Relaxed crystal structures

W4GeSi7 (P4mm), relaxed in r2SCAN:
{"group": "P4mm", "cell": {"a": 4.562, "c": 7.852}, "sites": [["W", "1a", 0, 0, 0.997], ["W", "1b", 0.5, 0.5, 0.0007], ["W", "2c", 0.5, 0, 0.503], ["Ge", "1a", 0, 0, 0.3343], ["Si", "1a", 0, 0, 0.668], ["Si", "1b", 0.5, 0.5, 0.3368], ["Si", "1b", 0.5, 0.5, 0.6658], ["Si", "2c", 0.5, 0, 0.8343], ["Si", "2c", 0.5, 0, 0.1619]]}

K4Ge3Si20 (Pm-3n), relaxed in r2SCAN:
{"group": "Pm-3n", "cell": {"a": 10.358}, "sites": [["K", "2a", 0, 0, 0], ["K", "6d", 0.25, 0.5, 0], ["Ge", "6c", 0.25, 0, 0.5], ["Si", "16i", 0.1848, 0.1848, 0.1848], ["Si", "24k", 0, 0.3029, 0.1168]]}

Cs3Ge8Si15 (Pm-3n), relaxed in r2SCAN:
{"group": "Pm-3n", "cell": {"a": 10.478}, "sites": [["Cs", "6d", 0.25, 0.5, 0], ["Si", "6c", 0.25, 0, 0.5], ["Ge", "16i", 0.182, 0.182, 0.182], ["Si", "24k", 0, 0.3065, 0.1183]]}

Cs3Ge9Si14 (Pm-3), relaxed in r2SCAN:
{"group": "Pm-3", "cell": {"a": 10.562}, "sites": [["Cs", "6g", 0.2456, 0.5, 0], ["Ge", "6f", 0.2661, 0, 0.5], ["Si", "8i", 0.188, 0.188, 0.188], ["Si", "8i", 0.3186, 0.3186, 0.3186], ["Ge", "12j", 0, 0.3031, 0.1264], ["Si", "12k", 0.5, 0.3854, 0.2049]]}

TiTc2Si6 (Fmmm), relaxed in r2SCAN:
{"group": "Fmmm", "cell": {"a": 4.507, "b": 13.481, "c": 7.747}, "sites": [["Ti", "4a", 0, 0, 0], ["Tc", "8h", 0, 0.3284, 0], ["Si", "8i", 0, 0, 0.3311], ["Si", "16m", 0, 0.3344, 0.3361]]}

Ni4GeSi7 (P-43m), relaxed in r2SCAN:
{"group": "P-43m", "cell": {"a": 5.422}, "sites": [["Ge", "1a", 0, 0, 0], ["Si", "1b", 0.5, 0.5, 0.5], ["Si", "3c", 0, 0.5, 0.5], ["Si", "3d", 0.5, 0, 0], ["Ni", "4e", 0.2545, 0.2545, 0.2545]]}

Ni4GeSi7 (P-43m), relaxed in PBEsol:
{"group": "P-43m", "cell": {"a": 5.426}, "sites": [["Ge", "1a", 0, 0, 0], ["Si", "1b", 0.5, 0.5, 0.5], ["Si", "3c", 0, 0.5, 0.5], ["Si", "3d", 0.5, 0, 0], ["Ni", "4e", 0.2546, 0.2546, 0.2546]]}

Ni3GeSi5 (P4/nmm), relaxed in r2SCAN:
{"group": "P4/nmm", "origin": 1, "cell": {"a": 3.84, "c": 16.344}, "sites": [["Ge", "2a", 0, 0, 0], ["Ni", "2c", 0, 0.5, 0.0961], ["Si", "4f", 0, 0, 0.1746], ["Ni", "2c", 0, 0.5, 0.7415], ["Si", "4f", 0, 0, 0.3378], ["Ni", "2c", 0, 0.5, 0.4194], ["Si", "2b", 0, 0, 0.5]]}

Ni2GeSi3 (P4/nmm), relaxed in r2SCAN:
{"group": "P4/nmm", "origin": 1, "cell": {"a": 3.849, "c": 11.003}, "sites": [["Ge", "2a", 0, 0, 0], ["Ni", "2c", 0, 0.5, 0.142], ["Si", "4f", 0, 0, 0.2585], ["Ni", "2c", 0, 0.5, 0.6187], ["Si", "2b", 0, 0, 0.5]]}

Ni3GeSi5 (P3m1), relaxed in r2SCAN:
{"group": "P3m1", "cell": {"a": 3.838, "c": 9.465}, "sites": [["Ni", "1a", 0, 0, 0], ["Ge", "1a", 0, 0, 0.2552], ["Si", "1a", 0, 0, 0.7562], ["Ni", "1c", "2/3", "1/3", 0.3467], ["Si", "1c", "2/3", "1/3", 0.0852], ["Si", "1c", "2/3", "1/3", 0.5909], ["Ni", "1b", "1/3", "2/3", 0.6751], ["Si", "1b", "1/3", "2/3", 0.4296], ["Si", "1b", "1/3", "2/3", 0.9218]]}

Ni3GeSi5 (Cmce), relaxed in r2SCAN:
{"group": "Cmce", "cell": {"a": 31.62, "b": 5.49, "c": 5.489}, "sites": [["Ge", "8f", 0, 0.3416, 0.1583], ["Ni", "8d", 0.0427, 0, 0], ["Si", "16g", 0.0836, 0.252, 0.248], ["Ni", "8d", 0.3743, 0, 0], ["Si", "16g", 0.167, 0.2502, 0.2498], ["Ni", "8d", 0.2087, 0, 0], ["Si", "8e", 0.25, 0.2501, 0.25]]}

Ni3GeSi5 (P-3m1), relaxed in r2SCAN:
{"group": "P-3m1", "cell": {"a": 3.827, "c": 19.033}, "sites": [["Ge", "2d", "1/3", "2/3", 0.9559], ["Ni", "2d", "1/3", "2/3", 0.0938], ["Ni", "2c", 0, 0, 0.2567], ["Ni", "2d", "1/3", "2/3", 0.5811], ["Si", "2c", 0, 0, 0.1333], ["Si", "2d", "1/3", "2/3", 0.2134], ["Si", "2d", "1/3", "2/3", 0.704], ["Si", "2c", 0, 0, 0.3783], ["Si", "2d", "1/3", "2/3", 0.4588]]}
